Relaxed structures: R-3m Bi2Se3(0001) on P42/nmc HfO2(101)

3 cells of Bi2Se3(0001) on 2 of HfO2(101), with [1-100] along [010]; the film is strained by +0.7% and −0.8% in the plane and +0.2% along its normal. The learned potential PET-MAD placed the film on the substrate, for up to three pairs of terminations. DFT then relaxed up to 6 Å on each side of the interface, with the rest of the substrate held and the rest of the film rigid, and the same atoms of each slab alone.

The strained slab of R-3m Bi2Se3(0001) alone (18 Bi and 27 Se atoms), relaxed in r2SCAN+rVV10:
45
Lattice="-7.1284 0 0 -3.5642 -6.265 0 0 0 40.32" pbc="T T F"
Se -8.502 -6.252 6.949
Se -4.937 -4.164 6.95
Se -1.372 -2.076 6.948
Bi -3.761 -6.253 8.488
Bi -7.325 -4.165 8.489
Bi -3.759 -2.076 8.488
Se -6.15 -6.257 10.426
Se -2.587 -4.17 10.427
Se -6.15 -2.08 10.426
Bi -8.545 -6.258 12.347
Bi -4.981 -4.17 12.347
Bi -1.417 -2.082 12.347
Se -3.802 -6.261 13.908
Se -7.366 -4.173 13.908
Se -3.802 -2.084 13.908
Se -6.148 -6.254 16.66
Se -2.584 -4.165 16.66
Se -6.148 -2.077 16.66
Bi -8.533 -6.253 18.221
Bi -4.968 -4.165 18.221
Bi -1.404 -2.076 18.221
Se -3.785 -6.257 20.159
Se -7.349 -4.169 20.159
Se -3.785 -2.081 20.159
Bi -6.169 -6.258 22.101
Bi -2.605 -4.17 22.101
Bi -6.169 -2.082 22.101
Se -8.554 -6.261 23.662
Se -4.99 -4.173 23.662
Se -1.426 -2.084 23.662
Se -3.772 -6.254 26.414
Se -7.336 -4.165 26.414
Se -3.772 -2.077 26.414
Bi -6.156 -6.253 27.975
Bi -2.592 -4.165 27.975
Bi -6.156 -2.076 27.975
Se -8.544 -6.255 29.894
Se -4.98 -4.167 29.894
Se -1.416 -2.079 29.894
Bi -3.808 -6.256 31.832
Bi -7.372 -4.168 31.832
Bi -3.808 -2.079 31.832
Se -6.192 -6.257 33.372
Se -2.628 -4.169 33.372
Se -6.192 -2.081 33.372
